Relaxed surfaces of TiPt8 (I4/mmm)

Miller indices refer to the conventional cell with roughly a = 8.3 Å, c = 3.9 Å. A slab's termination, or an adsorbate's site, needn't be the most stable one. Unless it was free, the lattice is the bulk crystal's, which may come from another functional.

A (301) slab (40 Pt and 5 Ti atoms), relaxed in r2SCAN:
45
Lattice="8.3216 0 0 4.1286 7.2253 0 0 0 23.8376" pbc="T T F"
Pt 5.489 1.595 7.349
Pt 4.108 3.975 7.349
Pt 8.322 1.569 7.351
Pt 6.89 3.998 7.423
Pt 9.699 3.988 7.436
Pt 5.491 6.447 7.351
Pt 8.275 6.442 7.436
Pt 11.078 6.429 7.363
Ti 2.771 1.608 7.523
Ti 12.444 7.222 9.526
Pt 2.717 0.013 9.613
Pt 1.359 2.352 9.613
Pt 4.135 2.4 9.625
Pt 6.949 2.376 9.691
Pt 8.303 4.818 9.739
Pt 5.511 4.855 9.691
Pt 11.086 4.863 9.689
Pt 9.722 7.213 9.689
Pt 1.379 0.8 11.856
Pt 4.19 0.78 11.919
Pt 6.95 0.76 11.863
Pt 2.756 3.251 11.919
Ti 9.698 5.628 11.919
Pt 4.108 5.657 11.863
Pt 5.566 3.23 11.981
Pt 8.318 3.271 11.975
Pt 6.967 5.599 11.975
Pt 8.318 1.655 14.147
Pt 9.674 4.043 14.149
Pt 5.564 6.401 14.147
Pt 8.31 6.393 14.149
Pt 11.093 6.438 14.098
Pt 2.81 1.631 14.212
Pt 5.586 1.679 14.225
Pt 4.229 4.018 14.225
Ti 6.952 4.034 14.311
Ti 4.174 2.422 16.315
Pt 0.056 0.032 16.415
Pt 5.568 0.042 16.402
Pt 2.8 4.814 16.402
Pt 2.837 0.056 16.488
Pt 1.456 2.436 16.488
Pt 6.945 2.461 16.486
Pt 5.583 4.809 16.486
Pt 8.317 4.827 16.475

A (110) slab (24 Pt and 3 Ti atoms), relaxed in r2SCAN:
27
Lattice="3.9076 0 0 1.9538 5.907 0 0 0 30.4013" pbc="T T F"
Pt 1.954 0 7.374
Pt 3.908 1.948 7.439
Pt 1.954 3.959 7.439
Ti 0 0 9.212
Pt 1.954 1.91 9.31
Pt 3.908 3.997 9.31
Pt 1.954 0 11.213
Pt 3.908 1.935 11.236
Pt 1.954 3.972 11.236
Pt 0 0 13.294
Pt 1.954 1.943 13.251
Pt 3.908 3.964 13.251
Ti 1.954 0 15.201
Pt 3.908 1.917 15.201
Pt 1.954 3.99 15.201
Pt 0 0 17.107
Pt 1.954 1.943 17.15
Pt 3.908 3.964 17.15
Pt 1.954 0 19.188
Pt 3.908 1.935 19.165
Pt 1.954 3.972 19.165
Pt 1.954 1.91 21.091
Pt 3.908 3.997 21.091
Ti 0 0 21.19
Pt 1.954 0 23.027
Pt 3.908 1.948 22.962
Pt 1.954 3.959 22.962

A (411) slab (48 Pt and 6 Ti atoms), relaxed in r2SCAN:
54
Lattice="8.3216 0 0 1.4407 9.1093 0 0 0 24.8771" pbc="T T F"
Pt 1.399 2.137 7.522
Pt 4.201 2.11 7.493
Pt 6.898 2.153 7.467
Pt 4.198 8.981 7.942
Pt 7.024 8.974 7.924
Ti 1.451 9.095 8.129
Pt 2.769 6.777 8.484
Pt 5.583 6.752 8.559
Pt 8.4 6.777 8.595
Pt 4.193 4.422 9.026
Pt 6.945 4.43 9.119
Pt 1.425 4.47 9.074
Ti 5.562 2.117 9.683
Pt 8.289 2.132 9.768
Pt 2.829 2.161 9.806
Pt 2.821 8.872 10.336
Pt 8.366 8.929 10.321
Pt 5.633 8.914 10.391
Pt 1.45 6.507 10.994
Pt 4.188 6.481 10.951
Pt 6.981 6.541 11.024
Ti 2.812 4.233 11.488
Pt 5.533 4.188 11.463
Pt 8.405 4.272 11.57
Pt 1.435 1.923 12.129
Pt 4.193 1.936 12.08
Pt 6.939 1.911 12.093
Pt 1.446 8.635 12.749
Pt 4.264 8.646 12.784
Pt 7.01 8.621 12.797
Pt 2.798 6.286 13.307
Ti 8.391 6.325 13.389
Pt 5.67 6.37 13.414
Pt 4.222 4.017 13.853
Pt 1.431 4.051 13.883
Pt 7.015 4.077 13.926
Pt 5.57 1.644 14.486
Pt 8.382 1.686 14.541
Pt 2.837 1.628 14.556
Pt 2.914 8.425 15.11
Pt 8.374 8.396 15.071
Ti 5.641 8.44 15.194
Pt 1.456 6.088 15.803
Pt 4.258 6.128 15.758
Pt 7.01 6.135 15.851
Pt 2.803 3.781 16.282
Pt 5.62 3.806 16.318
Pt 8.434 3.78 16.393
Ti 1.43 1.463 16.748
Pt 7.005 1.577 16.935
Pt 4.179 1.584 16.953
Pt 1.483 8.421 17.355
Pt 4.305 8.405 17.41
Pt 7.002 8.448 17.384

A (211) slab (64 Pt and 8 Ti atoms), relaxed in r2SCAN:
72
Lattice="8.3216 0 0 2.7524 12.1353 0 0 0 25.5809" pbc="T T F"
Pt 5.563 11.631 7.509
Pt 2.769 11.644 7.587
Ti 8.271 11.652 7.684
Pt 6.922 1.632 8.297
Pt 1.369 1.678 8.326
Pt 4.176 1.604 8.392
Pt 8.343 7.625 8.369
Pt 2.712 7.718 8.387
Pt 5.562 7.701 8.437
Pt 9.646 9.932 9.018
Pt 8.36 3.851 9.125
Pt 6.923 9.961 9.095
Pt 2.728 3.833 9.2
Pt 5.54 3.79 9.185
Pt 4.14 9.941 9.209
Pt 4.111 6.008 9.928
Pt 6.96 5.975 9.927
Ti 9.689 6.043 9.953
Ti 8.328 0.05 10.085
Pt 8.369 12.125 10.142
Pt 2.719 0.02 10.212
Pt 2.763 8.25 10.979
Pt 5.501 8.275 11.031
Pt 8.299 8.302 10.953
Pt 1.354 2.194 11.055
Pt 4.138 2.233 11.119
Pt 6.932 2.198 11.062
Pt 2.765 4.549 11.82
Pt 8.312 4.493 11.807
Pt 5.502 4.526 11.873
Pt 4.121 10.61 11.913
Pt 9.694 10.575 11.892
Pt 6.886 10.569 11.972
Pt 9.717 6.685 12.66
Pt 8.328 0.635 12.818
Ti 2.749 0.656 12.823
Ti 4.132 6.68 12.758
Pt 6.875 6.701 12.763
Pt 5.486 0.651 12.921
Pt 2.747 8.902 13.609
Pt 1.379 2.81 13.708
Pt 5.513 8.861 13.667
Pt 8.261 8.896 13.689
Pt 4.116 2.786 13.761
Pt 6.891 2.843 13.774
Pt 2.743 5.103 14.462
Pt 5.527 5.142 14.526
Pt 8.271 5.138 14.518
Pt 4.132 11.196 14.55
Pt 6.87 11.221 14.602
Pt 9.656 11.169 14.627
Pt 4.162 7.316 15.369
Pt 9.586 7.346 15.439
Ti 6.875 7.286 15.496
Ti 5.514 1.292 15.628
Pt 2.77 1.328 15.653
Pt 8.243 1.361 15.654
Pt 1.341 3.545 16.396
Pt 4.153 3.503 16.381
Pt 5.494 9.53 16.372
Pt 6.842 3.485 16.456
Pt 2.711 9.51 16.486
Pt 8.309 9.539 16.563
Pt 4.071 11.77 17.144
Pt 2.704 5.731 17.189
Pt 6.921 11.753 17.193
Pt 9.612 11.846 17.212
Pt 5.512 5.657 17.255
Pt 8.281 5.703 17.284
Ti 9.684 7.819 17.897
Pt 6.864 7.827 17.994
Pt 4.07 7.84 18.072

A (101) slab (24 Pt and 3 Ti atoms), relaxed in r2SCAN with the first 9 atoms held:
27
Lattice="6.2218 0 0 0.6136 6.1914 0 0 0 24.154" pbc="T T F"
Pt 3.149 0.926 10.89
Pt 1.232 3.043 10.89
Ti 5.608 5.08 10.89
Pt 0.618 0.56 12.054
Pt 4.995 2.701 12.087
Pt 3.18 4.704 12.087
Pt 4.381 0.156 13.232
Pt 0.587 4.344 13.232
Pt 2.536 2.297 13.264
Pt 4.294 2.05 7.507
Pt 2.464 4.071 7.507
Ti 6.79 6.151 7.582
Pt 1.763 1.597 8.37
Pt 6.179 3.765 8.369
Pt 4.356 5.778 8.369
Pt 5.598 1.261 9.705
Pt 1.806 5.446 9.705
Pt 3.806 3.447 9.788
Pt 6.206 1.928 14.371
Pt 2.53 5.985 14.371
Ti 4.379 3.967 14.453
Pt 3.828 1.629 15.721
Pt 1.998 3.649 15.721
Pt 6.331 5.735 15.66
Pt 1.362 1.234 16.592
Pt 5.667 3.328 16.611
Pt 3.871 5.312 16.611

A (211) slab (32 Pt and 4 Ti atoms), relaxed in r2SCAN:
36
Lattice="6.2218 0 0 -1.8407 8.1155 0 0 0 24.6478" pbc="T T F"
Pt 1.714 4.71 7.45
Pt 1.179 7.369 7.512
Pt 2.353 2.002 7.561
Pt -0.079 2.9 8.199
Pt 0.578 0.117 8.282
Ti -0.551 5.558 8.413
Pt 3.205 6.4 9.031
Pt 4.42 1.019 9.138
Pt 3.791 3.746 9.089
Pt 1.259 4.57 10.092
Pt 0.614 7.263 10.1
Pt 1.885 1.831 10.17
Pt 4.96 5.458 10.916
Ti 4.372 8.113 10.925
Pt -0.6 2.667 10.993
Pt 3.825 0.873 11.895
Pt 3.166 3.544 11.937
Pt 2.552 6.285 11.87
Pt -0.012 7.115 12.71
Pt 1.17 1.671 12.753
Pt 0.602 4.375 12.778
Ti 5.003 2.546 13.722
Pt 4.416 5.202 13.732
Pt 3.754 7.992 13.655
Pt 3.11 0.713 14.478
Pt 2.54 3.397 14.548
Pt 1.895 6.09 14.556
Pt 0.575 1.525 15.509
Pt -0.051 4.26 15.617
Pt -0.637 6.914 15.559
Ti 3.705 5.101 16.235
Pt 4.416 2.427 16.365
Pt 3.233 7.759 16.449
Pt 2.642 0.542 17.087
Pt 1.975 3.29 17.136
Pt 1.44 5.95 17.198

A (001) slab (48 Pt and 6 Ti atoms), relaxed in r2SCAN:
54
Lattice="8.3538 0 0 0 8.3538 0 0 0 24.4691" pbc="T T F"
Pt 2.753 0 7.43
Pt 5.601 0 7.43
Pt 0 2.753 7.43
Pt 2.813 2.813 7.361
Pt 5.54 2.813 7.361
Pt 2.813 5.54 7.361
Pt 5.54 5.54 7.361
Pt 0 5.601 7.43
Ti 0 0 7.515
Ti 4.177 4.177 9.179
Pt 1.359 1.359 9.295
Pt 6.995 1.359 9.295
Pt 4.177 1.454 9.32
Pt 1.454 4.177 9.32
Pt 6.899 4.177 9.32
Pt 4.177 6.899 9.32
Pt 1.359 6.995 9.295
Pt 6.995 6.995 9.295
Ti 0 0 11.246
Pt 2.748 0 11.251
Pt 5.606 0 11.251
Pt 0 2.748 11.251
Pt 2.83 2.83 11.273
Pt 5.523 2.83 11.273
Pt 2.83 5.523 11.273
Pt 5.523 5.523 11.273
Pt 0 5.606 11.251
Pt 1.347 1.347 13.196
Pt 7.007 1.347 13.196
Pt 4.177 1.429 13.218
Pt 1.429 4.177 13.218
Ti 4.177 4.177 13.223
Pt 6.924 4.177 13.218
Pt 4.177 6.924 13.218
Pt 1.347 7.007 13.196
Pt 7.007 7.007 13.196
Pt 2.723 0 15.149
Pt 5.631 0 15.149
Pt 0 2.723 15.149
Pt 0 5.631 15.149
Pt 2.818 2.818 15.174
Pt 5.536 2.818 15.174
Pt 2.818 5.536 15.174
Pt 5.536 5.536 15.174
Ti 0 0 15.29
Pt 4.177 1.424 17.039
Pt 1.424 4.177 17.039
Ti 4.177 4.177 16.954
Pt 6.93 4.177 17.039
Pt 4.177 6.93 17.039
Pt 1.363 1.363 17.108
Pt 6.99 1.363 17.108
Pt 1.363 6.99 17.108
Pt 6.99 6.99 17.108
